Relaxed point defects in ZnSbAlTe (Pmm2)

Each is one defect in a periodic cell, named by the atoms that it adds and removes. Nearby atoms may have rearranged, and its site needn't be the most stable one. Unless it was free, the lattice is the bulk crystal's, which may come from another functional.

Al in place of one Te atom (Al13Sb12Te11Zn12, charge +5), relaxed in r2SCAN+rVV10:
48
Lattice="0 8.7128 -6.084 0 -8.7128 -6.084 -13.0025 0 0" pbc="T T T"
Zn -4.343 -0.021 -12.079
Sb -8.563 2.064 -10.668
Al -10.666 -2.706 -9.466
Al -0.078 0.035 -9.494
Al -10.714 2.664 -9.452
Al -2.261 -2.35 -9.2
Al -2.277 2.363 -9.211
Al -6.424 -2.247 -9.116
Al -6.436 2.211 -9.126
Te -2.012 0.015 -7.703
Te -10.717 -4.502 -7.577
Te -6.463 -4.415 -7.58
Te -2.212 -4.425 -7.558
Te -6.401 -0.015 -7.635
Te -6.453 4.376 -7.592
Te -2.194 4.426 -7.559
Te -10.718 4.475 -7.581
Zn -12.968 -4.101 -6.31
Zn -12.958 4.155 -6.271
Zn -8.605 8.688 -6.077
Zn -4.374 -4.381 -5.952
Zn -8.528 4.364 -5.962
Zn -4.361 4.358 -5.964
Zn -8.543 -4.423 -5.941
Zn -8.256 -0.029 -5.788
Zn -4.509 -0.005 -5.798
Zn -0.264 0.025 -5.62
Sb -4.362 -6.565 -4.634
Sb -0.025 -6.366 -4.641
Sb -12.95 -2.252 -4.555
Sb -8.617 -2.237 -4.624
Sb -4.294 -2.223 -4.604
Sb -8.622 2.186 -4.634
Sb -4.293 2.211 -4.601
Sb -13 6.414 -4.606
Sb -4.351 6.531 -4.625
Sb -8.517 6.584 -4.613
Sb -12.947 2.284 -4.536
Al -6.456 -2.183 -3.109
Al -2.161 -2.167 -3.118
Al -10.748 -2.1 -3.139
Al -10.745 2.078 -3.134
Al -6.462 2.154 -3.116
Al -2.162 2.162 -3.113
Te -10.791 -0.012 -1.491
Te -6.46 -0.013 -1.531
Te -2.175 -0.003 -1.517
Zn -12.996 0.019 -0.087

Al in place of one Te atom (Al13Sb12Te11Zn12, charge -1), loosely relaxed in r2SCAN+rVV10:
48
Lattice="0 8.7128 -6.084 0 -8.7128 -6.084 -13.0025 0 0" pbc="T T T"
Zn -12.993 -0.003 -12.08
Zn -4.341 0.009 -12.13
Zn -8.682 0.001 -12.046
Sb -8.805 -2.161 -10.635
Sb -8.803 2.163 -10.636
Al -2.205 -2.2 -9.322
Al -2.208 2.194 -9.316
Al -6.572 -2.154 -9.246
Al -6.576 2.163 -9.24
Al -10.994 -2.107 -9.038
Al -11.005 2.099 -9.048
Te -10.822 -4.437 -7.663
Te -2.16 -4.373 -7.708
Te -2.184 -0.006 -7.718
Te -10.812 4.428 -7.672
Te -2.152 4.37 -7.703
Te -6.505 -4.326 -7.609
Al -10.609 0.002 -7.633
Te -6.487 0.004 -7.623
Te -6.504 4.339 -7.61
Zn -12.994 -4.388 -6.11
Zn -4.315 -4.344 -6.059
Zn -8.759 0.016 -6.102
Zn -4.339 0.006 -6.055
Zn -0.112 -0.001 -6.077
Zn -12.975 4.389 -6.112
Zn -4.312 4.354 -6.055
Zn -8.703 -4.37 -5.96
Zn -8.694 4.38 -5.959
Sb -4.405 -6.518 -4.666
Sb -0.026 -6.503 -4.671
Sb -12.898 -2.193 -4.732
Sb -4.299 -2.17 -4.657
Sb -8.578 -2.142 -4.652
Sb -12.882 2.194 -4.734
Sb -4.289 2.177 -4.655
Sb -4.401 6.534 -4.671
Sb -0.014 6.501 -4.663
Sb -8.56 2.157 -4.642
Al -2.1 -2.151 -3.228
Al -10.746 -2.148 -3.181
Al -10.734 2.14 -3.178
Al -2.084 2.149 -3.236
Al -6.461 -2.207 -3.129
Al -6.446 2.213 -3.119
Te -10.83 -0.003 -1.558
Te -2.138 0.001 -1.584
Te -6.514 0 -1.538

Al in place of one Te atom (Al13Sb12Te11Zn12, charge -3), relaxed in r2SCAN+rVV10:
48
Lattice="0 8.7128 -6.084 0 -8.7128 -6.084 -13.0025 0 0" pbc="T T T"
Zn -4.333 0.002 -12.162
Zn -13.001 0.001 -12.081
Zn -8.67 0.006 -12.08
Al -6.529 -2.135 -9.286
Al -2.134 -2.142 -9.295
Al -6.535 2.141 -9.291
Al -2.142 2.135 -9.289
Al -10.83 -1.948 -9.134
Al -10.838 1.95 -9.136
Te -10.841 -4.328 -7.684
Te -10.83 4.33 -7.687
Te -6.488 -4.293 -7.635
Te -2.181 -4.293 -7.639
Al -10.831 -0.001 -7.556
Te -6.523 0.007 -7.637
Te -2.146 -0.007 -7.641
Te -6.482 4.294 -7.638
Te -2.179 4.291 -7.635
Zn -12.796 -0.003 -6.18
Zn -8.874 0.019 -6.168
Zn -4.334 0.002 -6.106
Zn -12.977 -4.307 -6.028
Zn -8.704 -4.302 -6.029
Zn -4.334 -4.321 -6.009
Zn -12.966 4.308 -6.028
Zn -8.691 4.315 -6.032
Zn -4.332 4.325 -6.006
Sb -12.968 -6.495 -4.674
Sb -8.709 -6.49 -4.676
Sb -4.337 -6.539 -4.673
Sb -12.957 6.496 -4.673
Sb -8.703 6.502 -4.675
Sb -4.334 6.543 -4.672
Sb -8.656 -2.116 -4.642
Sb -4.336 -2.145 -4.62
Sb -0.015 -2.124 -4.635
Sb -8.651 2.136 -4.632
Sb -4.333 2.148 -4.619
Sb -0.009 2.12 -4.639
Al -10.834 -2.199 -3.149
Al -6.526 -2.221 -3.147
Al -2.148 -2.22 -3.143
Al -10.834 2.201 -3.144
Al -6.518 2.218 -3.14
Al -2.142 2.22 -3.147
Te -10.835 -0.001 -1.563
Te -6.511 -0.005 -1.568
Te -2.154 0.002 -1.57

Al in place of one Te atom (Al13Sb12Te11Zn12, charge +2, atomic moments summing to 0.4 μB), loosely relaxed in r2SCAN+rVV10:
48
Lattice="0 8.7128 -6.084 0 -8.7128 -6.084 -13.0025 0 0" pbc="T T T"
Zn -12.98 -0.009 -12.083
Zn -8.647 -0.012 -12.102
Zn -4.342 -0.003 -12.121
Sb -8.701 -2.145 -10.656
Sb -8.695 2.128 -10.665
Al -2.207 -2.266 -9.299
Al -2.208 2.242 -9.289
Al -10.876 -2.325 -9.195
Al -6.512 -2.219 -9.208
Al -6.513 2.208 -9.207
Al -10.864 2.321 -9.199
Al -12.088 -0.003 -8.609
Te -6.384 -0.006 -7.662
Te -1.958 -0.014 -7.746
Te -10.799 -4.446 -7.611
Te -6.482 -4.393 -7.618
Te -2.182 -4.381 -7.643
Te -10.8 4.439 -7.616
Te -6.484 4.38 -7.621
Te -2.193 4.363 -7.644
Zn 0.001 -4.342 -6.152
Zn -0.005 4.326 -6.164
Zn -8.632 -4.429 -6.012
Zn -4.33 -4.376 -6.016
Zn -4.307 -0.005 -5.954
Zn -8.633 4.418 -6.014
Zn -4.336 4.36 -6.009
Zn -8.262 -0.005 -5.813
Zn -0.196 -0.001 -5.704
Sb -0.017 -6.491 -4.663
Sb -8.646 -2.234 -4.666
Sb -8.648 2.223 -4.666
Sb -4.38 6.539 -4.653
Sb -0.016 6.469 -4.673
Sb -4.378 -6.549 -4.65
Sb -12.948 -2.273 -4.626
Sb -4.287 -2.2 -4.646
Sb -4.289 2.186 -4.64
Sb -12.952 2.266 -4.621
Al -6.471 -2.177 -3.161
Al -6.473 2.164 -3.157
Al -2.141 -2.17 -3.145
Al -10.781 -2.132 -3.146
Al -10.783 2.123 -3.146
Al -2.141 2.153 -3.143
Te -6.499 -0.009 -1.553
Te -10.82 -0.005 -1.527
Te -2.142 -0.008 -1.528

Al in place of one Zn atom (Al25Sb24Te24Zn23, charge +1), relaxed in r2SCAN+rVV10:
96
Lattice="0 8.7128 -12.168 0 8.7128 12.168 13.0025 8.7128 0" pbc="T T T"
Al 0.001 8.713 -12.145
Sb 4.344 10.903 -10.735
Sb 8.657 15.236 -10.736
Al 2.197 10.879 -9.236
Al 10.805 15.258 -9.237
Te 2.164 13.062 -7.654
Te 10.838 13.076 -7.655
Te 2.168 8.712 -7.638
Te 6.502 13.068 -7.639
Te 10.834 17.424 -7.638
Zn 0.001 4.368 -6.04
Zn 0 8.713 -6.024
Zn 4.348 8.713 -6.027
Zn 4.33 13.068 -6.029
Zn 8.673 13.071 -6.029
Zn 8.655 17.425 -6.027
Zn 13.001 21.771 -6.04
Sb 0 6.535 -4.651
Sb 4.334 6.534 -4.651
Sb -0.001 10.891 -4.651
Sb 4.334 10.891 -4.652
Sb 8.671 10.886 -4.651
Sb 8.668 15.247 -4.652
Sb 8.668 19.604 -4.652
Sb 4.332 15.252 -4.65
Al 2.168 6.549 -3.168
Al 2.168 10.873 -3.169
Al 6.501 10.892 -3.165
Al 10.844 10.938 -3.184
Al 2.158 15.199 -3.184
Al 6.502 15.243 -3.164
Al 10.835 15.263 -3.169
Al 10.834 19.587 -3.168
Te 2.174 4.371 -1.563
Te 2.17 8.712 -1.556
Te 6.506 8.711 -1.566
Te 10.833 8.712 -1.569
Te 2.177 13.054 -1.566
Te 6.501 13.067 -1.566
Te 10.826 13.084 -1.566
Te 2.172 17.425 -1.568
Te 6.497 17.425 -1.566
Te 10.833 17.425 -1.556
Te 10.828 21.766 -1.563
Zn 0 8.713 0.049
Zn 0.004 13.04 0.01
Zn 4.343 13.063 0.05
Zn 8.659 13.075 0.05
Zn 12.999 13.099 0.01
Zn 4.344 4.364 0.051
Zn 4.336 8.713 0.055
Zn 8.637 8.709 0.079
Zn 4.367 17.43 0.081
Zn 8.667 17.426 0.054
Zn 8.658 21.774 0.051
Sb -0.001 2.214 1.443
Sb 0 6.534 1.433
Sb 4.335 6.536 1.432
Sb 0 10.892 1.433
Sb 4.335 10.891 1.432
Sb 8.656 10.898 1.429
Sb 0.001 15.212 1.443
Sb 4.345 15.24 1.429
Sb 8.667 15.248 1.431
Sb 8.667 19.603 1.433
Al 2.169 6.532 2.915
Al 6.493 6.531 2.928
Al 2.169 10.891 2.916
Al 6.494 10.891 2.928
Al 10.803 10.879 2.93
Al 6.509 15.244 2.927
Al 10.833 15.245 2.914
Al 2.199 15.258 2.93
Al 6.509 19.604 2.929
Al 10.834 19.604 2.915
Te 2.164 8.711 4.517
Te 6.497 8.711 4.524
Te 2.165 13.076 4.512
Te 6.502 13.068 4.529
Te 10.837 13.062 4.512
Te 6.506 17.423 4.523
Te 10.839 17.424 4.516
Zn 0 8.713 6.125
Zn 4.326 8.713 6.133
Zn 4.33 13.071 6.138
Zn 8.673 13.068 6.139
Zn 8.676 17.425 6.132
Sb 0 6.53 7.5
Sb 0.001 10.895 7.499
Sb 4.332 10.887 7.518
Sb 8.671 15.252 7.519
Al 2.158 10.939 8.985
Al 6.502 10.892 9.002
Al 6.5 15.243 9.003
Al 10.844 15.198 8.985
Te 6.501 13.067 10.601

Te in place of one Sb atom (Al24Sb23Te25Zn24, charge +1), relaxed in r2SCAN+rVV10:
96
Lattice="0 8.7128 -12.168 0 8.7128 12.168 13.0025 8.7128 0" pbc="T T T"
Sb 4.333 10.892 -10.762
Sb 8.665 15.243 -10.741
Al 10.823 15.238 -9.252
Al 2.234 10.893 -9.206
Te 2.155 8.716 -7.654
Te 2.156 13.069 -7.652
Te 10.849 17.429 -7.654
Te 6.495 13.072 -7.649
Te 10.834 13.07 -7.648
Zn 0.001 4.359 -6.04
Zn 0.001 8.717 -6.018
Zn 4.34 8.715 -6.028
Zn 0 13.067 -6.019
Zn 4.341 13.069 -6.025
Zn 8.667 13.068 -6.035
Zn 8.664 17.427 -6.028
Sb 0 6.531 -4.656
Sb 4.328 6.532 -4.655
Sb 4.331 10.892 -4.652
Sb 8.667 10.891 -4.657
Sb 8.676 15.244 -4.654
Sb 4.327 15.254 -4.653
Sb 8.672 19.604 -4.653
Sb 0 10.892 -4.648
Al 2.163 6.546 -3.167
Al 2.168 10.892 -3.165
Al 6.501 10.892 -3.17
Al 10.838 10.891 -3.185
Al 2.162 15.239 -3.165
Al 6.502 15.249 -3.175
Al 10.84 15.258 -3.167
Al 10.835 19.605 -3.165
Te 2.18 4.346 -1.566
Te 2.166 8.715 -1.562
Te 6.496 8.713 -1.571
Te 10.823 8.725 -1.563
Te 2.168 13.07 -1.562
Te 6.498 13.072 -1.572
Te 10.83 13.059 -1.566
Te 2.173 17.438 -1.563
Te 6.505 17.426 -1.571
Te 10.835 17.427 -1.563
Te 10.837 21.783 -1.562
Zn 0.006 4.449 -0.023
Zn 4.354 4.371 0.046
Zn 4.333 8.717 0.048
Zn 8.649 8.701 0.048
Zn 0.002 13.072 0.043
Zn 4.334 13.067 0.048
Zn 8.653 13.084 0.042
Zn 4.35 17.413 0.044
Zn 8.669 17.43 0.049
Zn 13.001 17.432 0.041
Zn 8.671 21.779 0.047
Zn 12.998 26.067 -0.014
Sb 4.339 6.54 1.427
Sb 0 10.896 1.431
Sb 4.343 10.893 1.429
Sb 8.67 10.894 1.406
Sb 0 15.249 1.448
Sb 4.338 15.245 1.427
Sb 8.664 15.252 1.426
Sb 8.66 19.606 1.429
Te 0 2.188 1.45
Sb 0 6.544 1.45
Al 2.181 6.546 2.916
Al 6.502 6.536 2.918
Al 2.172 10.894 2.913
Al 6.506 10.892 2.924
Al 2.18 15.239 2.916
Al 6.501 15.248 2.918
Al 10.821 15.258 2.915
Al 6.497 19.605 2.924
Al 10.831 19.606 2.913
Al 10.769 10.893 2.962
Te 2.17 8.716 4.518
Te 6.508 8.713 4.518
Te 2.169 13.07 4.52
Te 6.508 13.072 4.519
Te 10.847 13.069 4.515
Te 6.496 17.426 4.518
Te 10.836 17.428 4.518
Zn 0.001 8.712 6.127
Zn 4.337 8.715 6.132
Zn 4.337 13.069 6.133
Zn 8.663 13.069 6.143
Zn 8.668 17.427 6.132
Sb 0 6.541 7.513
Sb 0 10.892 7.502
Sb 4.337 10.891 7.511
Sb 8.676 15.254 7.515
Al 2.166 10.891 8.983
Al 6.502 10.892 8.998
Al 6.502 15.249 8.993
Al 10.841 15.239 9.002
Te 6.507 13.072 10.596

Sb in place of one Te atom (Al24Sb25Te23Zn24, charge -1), relaxed in r2SCAN+rVV10:
96
Lattice="0 8.7128 -12.168 0 8.7128 12.168 13.0025 8.7128 0" pbc="T T T"
Zn 12.996 17.426 -12.105
Sb 4.319 10.903 -10.742
Sb 8.666 15.249 -10.729
Al 10.847 15.261 -9.256
Al 2.164 10.822 -9.21
Te 2.163 13.07 -7.66
Sb 2.163 8.714 -7.621
Te 6.493 13.066 -7.648
Te 10.838 13.076 -7.648
Te 10.827 17.428 -7.641
Zn 0.077 8.714 -6.094
Zn 4.253 8.714 -6.101
Zn 0.014 4.373 -6.028
Zn 0.011 13.055 -6.03
Zn 4.314 13.055 -6.027
Zn 8.665 13.07 -6.035
Zn 8.668 17.427 -6.042
Sb 4.346 6.56 -4.653
Sb 4.346 10.869 -4.653
Sb 8.669 10.889 -4.654
Sb 4.33 15.244 -4.653
Sb 8.665 15.252 -4.654
Sb 12.987 15.27 -4.651
Sb 8.665 19.603 -4.653
Sb 12.987 19.585 -4.651
Al 2.165 6.537 -3.185
Al 2.166 10.891 -3.184
Al 6.499 10.899 -3.164
Al 10.834 10.891 -3.167
Al 2.164 15.249 -3.163
Al 10.833 15.243 -3.163
Al 6.499 15.25 -3.167
Al 10.834 19.612 -3.163
Te 2.162 4.365 -1.569
Te 2.163 8.714 -1.567
Te 6.503 8.715 -1.563
Te 10.83 8.715 -1.565
Te 2.164 13.065 -1.569
Te 6.508 13.075 -1.563
Te 10.821 13.067 -1.563
Te 2.165 17.427 -1.564
Te 6.501 17.427 -1.565
Te 10.828 17.427 -1.562
Te 10.822 21.788 -1.562
Zn 4.335 4.356 0.047
Zn 4.337 13.073 0.047
Zn 12.992 13.067 0.047
Zn 12.994 21.786 0.047
Zn 4.33 8.714 0.051
Zn 8.663 8.714 0.056
Zn 8.665 13.069 0.058
Zn 4.335 17.427 0.064
Zn 8.666 17.427 0.057
Zn 13 17.426 0.051
Zn 8.665 21.783 0.059
Sb 0.009 2.189 1.426
Sb 0 6.535 1.428
Sb 4.328 6.536 1.43
Sb 0 10.893 1.428
Sb 4.328 10.893 1.429
Sb 8.666 10.892 1.439
Sb 0.009 15.238 1.426
Sb 4.319 15.238 1.427
Sb 8.667 15.248 1.438
Sb 8.667 19.606 1.439
Al 2.164 6.526 2.928
Al 6.495 6.532 2.92
Al 2.164 10.902 2.927
Al 6.495 10.896 2.919
Al 10.847 10.88 2.911
Al 10.837 15.244 2.919
Al 6.486 15.261 2.911
Al 6.486 19.594 2.911
Al 10.838 19.61 2.919
Al 2.164 15.318 2.958
Te 2.162 8.715 4.515
Te 6.487 8.715 4.52
Te 2.165 13.071 4.508
Te 6.495 13.076 4.518
Te 10.836 13.066 4.518
Te 6.508 17.428 4.524
Te 10.844 17.427 4.517
Zn 0.001 8.714 6.141
Zn 4.324 8.715 6.141
Zn 4.317 13.088 6.138
Zn 8.665 13.071 6.134
Zn 8.665 17.426 6.125
Sb 4.33 10.9 7.514
Sb 13.001 15.243 7.514
Sb 8.669 15.252 7.515
Sb 13.001 19.61 7.514
Al 2.164 10.892 9.005
Al 6.498 10.892 9.001
Al 6.499 15.242 9.004
Al 10.835 15.25 9.002
Te 6.508 13.067 10.606

Zn in place of one Al atom (Al23Sb24Te24Zn25, charge -1), relaxed in r2SCAN+rVV10:
96
Lattice="0 8.7128 -12.168 0 8.7128 12.168 13.0025 8.7128 0" pbc="T T T"
Zn 12.989 17.458 -12.087
Sb 4.307 10.889 -10.698
Sb 8.67 15.247 -10.723
Zn 2.162 10.902 -9.247
Al 10.846 15.253 -9.243
Te 2.168 8.712 -7.643
Te 2.167 13.077 -7.637
Te 6.496 13.066 -7.64
Te 10.841 13.07 -7.637
Te 10.846 17.429 -7.644
Zn 0.007 4.358 -6.019
Zn 0.037 8.702 -6.045
Zn 4.3 8.702 -6.045
Zn 0.032 13.081 -6.041
Zn 4.301 13.08 -6.043
Zn 8.662 13.069 -6.032
Zn 8.68 17.426 -6.034
Sb 0.003 10.89 -4.661
Sb 4.333 10.89 -4.661
Sb 8.669 15.248 -4.65
Sb -0.001 6.537 -4.636
Sb 4.337 6.537 -4.637
Sb 8.668 10.891 -4.647
Sb 4.337 15.247 -4.636
Sb 8.672 19.604 -4.648
Al 2.168 10.89 -3.169
Al 6.494 10.89 -3.165
Al 10.833 10.889 -3.156
Al 10.833 15.242 -3.157
Al 6.505 15.254 -3.156
Al 10.845 19.602 -3.165
Al 2.168 6.518 -3.148
Al 2.168 15.263 -3.15
Te 2.167 8.713 -1.56
Te 6.497 8.712 -1.557
Te 10.827 8.713 -1.554
Te 2.17 13.069 -1.562
Te 6.498 13.069 -1.559
Te 10.825 13.07 -1.559
Te 6.511 17.425 -1.555
Te 10.84 17.425 -1.556
Te 10.843 21.781 -1.558
Te 2.168 4.351 -1.536
Te 2.17 17.431 -1.539
Zn 4.359 4.32 0.078
Zn 0.003 8.708 0.065
Zn 4.331 8.706 0.065
Zn 8.665 8.715 0.062
Zn 12.981 13.045 0.077
Zn 0.007 13.076 0.063
Zn 4.334 13.075 0.064
Zn 8.665 13.068 0.061
Zn 8.673 17.427 0.062
Zn 4.354 17.452 0.083
Zn 8.677 21.781 0.061
Sb 0.009 6.53 1.441
Sb 4.327 6.524 1.438
Sb 0.004 10.893 1.438
Sb 4.329 10.892 1.438
Sb 8.658 10.892 1.446
Sb 8.669 15.247 1.445
Sb 0.011 15.255 1.439
Sb 4.325 15.252 1.444
Sb 8.68 19.604 1.447
Sb 0.026 2.183 1.465
Al 6.494 6.526 2.925
Al 2.166 10.892 2.932
Al 6.492 10.891 2.929
Al 10.853 10.892 2.895
Al 10.844 15.241 2.925
Al 6.494 15.254 2.926
Al 6.484 19.605 2.897
Al 10.844 19.604 2.93
Al 2.169 6.505 2.956
Al 2.166 15.278 2.959
Te 2.168 8.717 4.525
Te 6.5 8.709 4.529
Te 2.168 13.066 4.528
Te 6.499 13.071 4.53
Te 10.842 13.067 4.526
Te 6.497 17.43 4.525
Te 10.842 17.424 4.53
Zn 0.007 8.712 6.147
Zn 4.329 8.712 6.147
Zn 4.33 13.07 6.148
Zn 8.677 13.07 6.136
Zn 8.662 17.426 6.135
Sb 0.003 10.891 7.53
Sb 4.333 10.891 7.531
Sb 8.67 15.248 7.518
Sb 13 15.247 7.532
Al 2.168 10.892 9.027
Al 6.506 10.889 9.011
Al 6.506 15.242 9.01
Al 10.833 15.254 9.013
Te 6.516 13.069 10.609
